Relaxed structures from a DFT study of these cases:
- Pt (Fm-3m)
- pseudomorphic Pt on bare TiN(111), ending in Ti

They can include metastable forms and reference structures, such as a clean host or a free molecule. Learned potentials proposed many of the starting structures, and made any amorphous part.

Whole layers (N3OPtTi4), relaxed in r2SCAN+rVV10 with the first 4 atoms held:
9
Lattice="2.5869 -1.4935 0 0 2.9871 0 0 0 30.2" pbc="T T F"
O 0 0 2
Ti 1.725 0 2.95
N 0.862 1.494 4.169
Ti 0 0 5.389
N 1.725 0 6.621
Ti 0.863 1.493 7.858
N 0 0 9.076
Ti 1.725 -0.001 10.222
Pt 0.863 1.493 12.208

Whole layers (N3OPtTi4), relaxed in r2SCAN+rVV10 with the first 4 atoms held:
9
Lattice="2.5869 -1.4935 0 0 2.9871 0 0 0 30.2" pbc="T T F"
O 0 0 2
Ti 1.725 0 2.95
N 0.862 1.494 4.169
Ti 0 0 5.389
N 1.725 0 6.625
Ti 0.862 1.494 7.858
N 0 0 9.081
Ti 1.725 0 10.204
Pt 1.725 0 12.517

Whole layers (N3OPtTi4), relaxed in r2SCAN+rVV10 with the first 4 atoms held:
9
Lattice="2.5869 -1.4935 0 0 2.9871 0 0 0 30.2" pbc="T T F"
O 0 0 2
Ti 1.725 0 2.95
N 0.862 1.494 4.169
Ti 0 0 5.389
N 1.725 0 6.626
Ti 0.862 1.494 7.868
N 0 0 9.06
Ti 1.725 0 10.238
Pt 0.001 2.986 12.234

Whole layers (N3OPtTi4), relaxed in PBEsol with the first 4 atoms held:
9
Lattice="2.5869 -1.4935 0 0 2.9871 0 0 0 30.2" pbc="T T F"
O 0 0 2
Ti 1.725 0 2.95
N 0.862 1.494 4.169
Ti 0 0 5.389
N 1.725 0 6.607
Ti 0.862 1.494 7.833
N 0 0 9.046
Ti 1.725 0 10.175
Pt 0.862 1.494 12.161

Whole layers (N3OPtTi4), relaxed in rev-vdW-DF2 with the first 4 atoms held:
9
Lattice="2.5869 -1.4935 0 0 2.9871 0 0 0 30.2" pbc="T T F"
O 0 0 2
Ti 1.725 0 2.95
N 0.862 1.494 4.169
Ti 0 0 5.389
N 1.725 0 6.625
Ti 0.862 1.494 7.863
N 0 0 9.087
Ti 1.725 0 10.232
Pt 0.862 1.494 12.239

Whole layers (N3OPtTi4), relaxed in RPBE with the first 4 atoms held:
9
Lattice="2.5869 -1.4935 0 0 2.9871 0 0 0 30.2" pbc="T T F"
O 0 0 2
Ti 1.725 0 2.95
N 0.862 1.494 4.169
Ti 0 0 5.389
N 1.725 0 6.655
Ti 0.862 1.494 7.913
N 0 0 9.153
Ti 1.725 0 10.319
Pt 0.862 1.493 12.37

Whole layers (N3OPt2Ti4), relaxed in r2SCAN+rVV10 with the first 4 atoms held:
10
Lattice="2.5869 -1.4935 0 0 2.9871 0 0 0 30.2" pbc="T T F"
O 0 0 2
Ti 1.725 0 2.95
N 0.862 1.494 4.169
Ti 0 0 5.389
N 1.725 0 6.615
Ti 0.862 1.494 7.848
N 0 0 9.072
Ti 1.725 0 10.227
Pt 0.862 1.494 12.23
Pt 0 0 14.486

Whole layers (N3OPt2Ti4), relaxed in r2SCAN+rVV10 with the first 4 atoms held:
10
Lattice="2.5869 -1.4935 0 0 2.9871 0 0 0 30.2" pbc="T T F"
O 0 0 2
Ti 1.725 0 2.95
N 0.862 1.494 4.169
Ti 0 0 5.389
N 1.724 0 6.616
Ti 0.862 1.493 7.845
N 2.586 -1.493 9.069
Ti 1.724 0 10.227
Pt 0.861 1.496 12.224
Pt 1.723 0.002 14.442

Whole layers (N3OPt2Ti4), relaxed in r2SCAN+rVV10 with the first 4 atoms held:
10
Lattice="2.5869 -1.4935 0 0 2.9871 0 0 0 30.2" pbc="T T F"
O 0 0 2
Ti 1.725 0 2.95
N 0.862 1.494 4.169
Ti 0 0 5.389
N 1.724 0 6.624
Ti 0.862 1.494 7.871
N 2.587 -1.493 9.051
Ti 1.724 0.001 10.241
Pt 2.586 -1.492 12.254
Pt 1.723 0.002 14.472

Whole layers (N3OPt2Ti4), relaxed in r2SCAN+rVV10 with the first 4 atoms held:
10
Lattice="2.5869 -1.4935 0 0 2.9871 0 0 0 30.2" pbc="T T F"
O 0 0 2
Ti 1.725 0 2.95
N 0.862 1.494 4.169
Ti 0 0 5.389
N 1.725 0 6.625
Ti 0.862 1.493 7.876
N 0 0 9.054
Ti 1.725 0 10.243
Pt 0.001 2.985 12.263
Pt 0.864 1.49 14.514

Whole layers (N3OPt2Ti4), relaxed in PBEsol with the first 4 atoms held:
10
Lattice="2.5869 -1.4935 0 0 2.9871 0 0 0 30.2" pbc="T T F"
O 0 0 2
Ti 1.725 0 2.95
N 0.862 1.494 4.169
Ti 0 0 5.389
N 1.725 0 6.602
Ti 0.862 1.494 7.822
N 0 0 9.038
Ti 1.725 0 10.177
Pt 0.862 1.493 12.185
Pt 1.725 0 14.377

Whole layers (N3OPt2Ti4), relaxed in rev-vdW-DF2 with the first 4 atoms held:
10
Lattice="2.5869 -1.4935 0 0 2.9871 0 0 0 30.2" pbc="T T F"
O 0 0 2
Ti 1.725 0 2.95
N 0.862 1.494 4.169
Ti 0 0 5.389
N 1.725 0 6.62
Ti 0.862 1.494 7.853
N 0 0 9.08
Ti 1.725 0 10.234
Pt 0.862 1.493 12.257
Pt 1.725 0 14.503

Whole layers (N3OPt2Ti4), relaxed in RPBE with the first 4 atoms held:
10
Lattice="2.5869 -1.4935 0 0 2.9871 0 0 0 30.2" pbc="T T F"
O 0 0 2
Ti 1.725 0 2.95
N 0.862 1.494 4.169
Ti 0 0 5.389
N 1.725 0 6.65
Ti 0.862 1.494 7.904
N 0 0 9.147
Ti 1.725 0 10.32
Pt 0.862 1.493 12.381
Pt 1.725 0 14.681

Whole layers (N3OPt3Ti4, net moment 0.6 μB), relaxed in r2SCAN+rVV10 with the first 4 atoms held:
11
Lattice="2.5869 -1.4935 0 0 2.9871 0 0 0 30.2" pbc="T T F"
O 0 0 2
Ti 1.725 0 2.95
N 0.862 1.494 4.169
Ti 0 0 5.389
N 1.724 0 6.618
Ti 0.862 1.494 7.85
N 0 0 9.07
Ti 1.724 0 10.222
Pt 0.862 1.493 12.254
Pt 1.724 0 14.443
Pt 0.861 1.493 16.529

Whole layers (N3OPt3Ti4, net moment 0.8 μB), relaxed in r2SCAN+rVV10 with the first 4 atoms held:
11
Lattice="2.5869 -1.4935 0 0 2.9871 0 0 0 30.2" pbc="T T F"
O 0 0 2
Ti 1.725 0 2.95
N 0.862 1.494 4.169
Ti 0 0 5.389
N 1.725 0 6.617
Ti 0.862 1.494 7.851
N 0 0 9.069
Ti 1.724 0 10.221
Pt 0.863 1.492 12.26
Pt 1.725 0 14.447
Pt 0 2.986 16.541

Whole layers (N3OPt3Ti4, net moment 0.8 μB), relaxed in r2SCAN+rVV10 with the first 4 atoms held:
11
Lattice="2.5869 -1.4935 0 0 2.9871 0 0 0 30.2" pbc="T T F"
O 0 0 2
Ti 1.725 0 2.95
N 0.862 1.494 4.169
Ti 0 0 5.389
N 1.724 0 6.619
Ti 0.862 1.494 7.853
N 0 0 9.072
Ti 1.724 0 10.223
Pt 0.862 1.494 12.265
Pt 0 0 14.506
Pt 0.862 1.494 16.6

Whole layers (N3OPt3Ti4, net moment 0.9 μB), relaxed in r2SCAN+rVV10 with the first 4 atoms held:
11
Lattice="2.5869 -1.4935 0 0 2.9871 0 0 0 30.2" pbc="T T F"
O 0 0 2
Ti 1.725 0 2.95
N 0.862 1.494 4.169
Ti 0 0 5.389
N 1.725 0 6.618
Ti 0.863 1.493 7.852
N 0 0 9.072
Ti 1.725 0 10.222
Pt 0.863 1.493 12.267
Pt 0.001 2.986 14.503
Pt 1.725 -0.001 16.59

Whole layers (N3OPt3Ti4, net moment 0.7 μB), relaxed in r2SCAN+rVV10 with the first 4 atoms held:
11
Lattice="2.5869 -1.4935 0 0 2.9871 0 0 0 30.2" pbc="T T F"
O 0 0 2
Ti 1.725 0 2.95
N 0.862 1.494 4.169
Ti 0 0 5.389
N 1.725 0 6.623
Ti 0.863 1.494 7.872
N 0 0 9.052
Ti 1.725 0 10.23
Pt 0.001 0 12.278
Pt 1.726 0 14.468
Pt 0.001 0 16.559

Whole layers (N3OPt3Ti4, net moment 0.9 μB), relaxed in r2SCAN+rVV10 with the first 4 atoms held:
11
Lattice="2.5869 -1.4935 0 0 2.9871 0 0 0 30.2" pbc="T T F"
O 0 0 2
Ti 1.725 0 2.95
N 0.862 1.494 4.169
Ti 0 0 5.389
N 1.725 0 6.625
Ti 0.862 1.493 7.875
N 0 0 9.054
Ti 1.725 0 10.234
Pt 0 2.986 12.292
Pt 1.726 -0.002 14.477
Pt 0.863 1.492 16.572

Whole layers (N3OPt3Ti4, net moment 0.8 μB), relaxed in r2SCAN+rVV10 with the first 4 atoms held:
11
Lattice="2.5869 -1.4935 0 0 2.9871 0 0 0 30.2" pbc="T T F"
O 0 0 2
Ti 1.725 0 2.95
N 0.862 1.494 4.169
Ti 0 0 5.389
N 1.725 0 6.626
Ti 0.862 1.494 7.876
N 0 0 9.058
Ti 1.725 0 10.235
Pt 0 0 12.297
Pt 0.862 1.494 14.53
Pt 0 0 16.622

Whole layers (N3OPt3Ti4, net moment 1 μB), relaxed in r2SCAN+rVV10 with the first 4 atoms held:
11
Lattice="2.5869 -1.4935 0 0 2.9871 0 0 0 30.2" pbc="T T F"
O 0 0 2
Ti 1.725 0 2.95
N 0.862 1.494 4.169
Ti 0 0 5.389
N 1.724 0 6.626
Ti 0.862 1.494 7.877
N 2.586 -1.493 9.058
Ti 1.724 0.001 10.236
Pt 2.583 -1.488 12.306
Pt 0.86 1.498 14.533
Pt 1.722 0.005 16.621

Whole layers (N3OPt3Ti4), relaxed in PBEsol with the first 4 atoms held:
11
Lattice="2.5869 -1.4935 0 0 2.9871 0 0 0 30.2" pbc="T T F"
O 0 0 2
Ti 1.725 0 2.95
N 0.862 1.494 4.169
Ti 0 0 5.389
N 1.725 0 6.603
Ti 0.862 1.494 7.827
N 0 0 9.04
Ti 1.725 0 10.171
Pt 0.863 1.493 12.223
Pt 1.725 0 14.382
Pt 0.001 0 16.456

Whole layers (N3OPt3Ti4), relaxed in rev-vdW-DF2 with the first 4 atoms held:
11
Lattice="2.5869 -1.4935 0 0 2.9871 0 0 0 30.2" pbc="T T F"
O 0 0 2
Ti 1.725 0 2.95
N 0.862 1.494 4.169
Ti 0 0 5.389
N 1.725 0 6.622
Ti 0.862 1.494 7.858
N 0 0 9.081
Ti 1.725 0 10.23
Pt 0.862 1.493 12.291
Pt 1.725 0 14.501
Pt 0 0 16.629

Whole layers (N3OPt3Ti4, net moment 0.5 μB), relaxed in RPBE with the first 4 atoms held:
11
Lattice="2.5869 -1.4935 0 0 2.9871 0 0 0 30.2" pbc="T T F"
O 0 0 2
Ti 1.725 0 2.95
N 0.862 1.494 4.169
Ti 0 0 5.389
N 1.725 0 6.652
Ti 0.862 1.494 7.909
N 0 0 9.148
Ti 1.725 0 10.318
Pt 0.862 1.494 12.417
Pt 1.725 0 14.682
Pt 0 0 16.866
